Relaxed crystal structures

Sr2HoMoO6 (P21/c), relaxed in r2SCAN+U:
{"group": "P2_1/c", "cell": {"a": 5.764, "b": 5.802, "c": 10.097, "beta": 125.07}, "sites": [["Sr", "4e", 0.2523, 0.035, 0.7476], ["Ho", "2a", 0, 0, 0], ["Mo", "2d", 0.5, 0, 0.5], ["O", "4e", 0.1907, 0.0194, 0.262], ["O", "4e", 0.2576, 0.6961, 0.0378], ["O", "4e", 0.3501, 0.2296, 0.0373]]}

Ba2SrMoO6 (P21/c), relaxed in r2SCAN+U:
{"group": "P2_1/n", "cell": {"a": 6.104, "b": 6.046, "c": 8.552, "beta": 89.29}, "sites": [["Ba", "4e", 0.506, 0.0177, 0.7513], ["Sr", "2a", 0, 0, 0], ["Mo", "2d", 0, 0, 0.5], ["O", "4e", 0.9301, 0.0113, 0.2812], ["O", "4e", 0.2623, 0.7034, 0.037], ["O", "4e", 0.3027, 0.2562, 0.0395]]}

Ra2SrMoO6 (C2/m), relaxed in r2SCAN+U:
{"group": "C2/m", "cell": {"a": 10.607, "b": 6.116, "c": 6.168, "beta": 125.32}, "sites": [["Ra", "4i", 0.2492, 0, 0.7475], ["Sr", "2a", 0, 0, 0], ["Mo", "2d", 0, 0.5, 0.5], ["O", "4i", 0.2797, 0, 0.2367], ["O", "8j", 0.0226, 0.2774, 0.3033]]}

SrLa2MoO6 (P21/c), relaxed in r2SCAN+U:
{"group": "P2_1/n", "cell": {"a": 5.776, "b": 6.095, "c": 8.499, "beta": 90}, "sites": [["La", "4e", 0.5123, 0.0534, 0.7428], ["Sr", "2a", 0, 0, 0], ["Mo", "2d", 0, 0, 0.5], ["O", "4e", 0.8686, 0.0732, 0.2717], ["O", "4e", 0.2094, 0.6665, 0.0525], ["O", "4e", 0.3389, 0.2217, 0.079]]}

SrAc2MoO6 (P21/c), relaxed in r2SCAN+U:
{"group": "P2_1/n", "cell": {"a": 5.901, "b": 6.163, "c": 8.617, "beta": 89.86}, "sites": [["Ac", "4e", 0.511, 0.0534, 0.7463], ["Sr", "2a", 0, 0, 0], ["Mo", "2d", 0, 0, 0.5], ["O", "4e", 0.8865, 0.0546, 0.2696], ["O", "4e", 0.2156, 0.6712, 0.0488], ["O", "4e", 0.3331, 0.2234, 0.0659]]}

SrAc2MoO6 (P21/c), relaxed in r2SCAN:
{"group": "P2_1/n", "cell": {"a": 5.888, "b": 6.167, "c": 8.589, "beta": 89.88}, "sites": [["Ac", "4e", 0.5109, 0.0552, 0.7462], ["Sr", "2a", 0, 0, 0], ["Mo", "2d", 0, 0, 0.5], ["O", "4e", 0.8878, 0.0529, 0.2698], ["O", "4e", 0.2137, 0.6698, 0.0468], ["O", "4e", 0.3348, 0.2234, 0.0648]]}

Ra2SrMoO6 (I4/m), relaxed in r2SCAN+U:
{"group": "I4/m", "cell": {"a": 6.116, "c": 8.726}, "sites": [["Ra", "4d", 0, 0.5, 0.25], ["Sr", "2a", 0, 0, 0], ["Mo", "2b", 0, 0, 0.5], ["O", "4e", 0, 0, 0.2788], ["O", "8h", 0.3113, 0.2478, 0]]}

Ra2SrMoO6 (R-3), relaxed in r2SCAN+U:
{"group": "R-3", "cell": {"a": 6.154, "c": 14.933}, "sites": [["Ra", "6c", 0, 0, 0.2506], ["Sr", "3a", 0, 0, 0], ["Mo", "3b", 0, 0, 0.5], ["O", "18f", 0.2222, 0.3739, 0.0923]]}
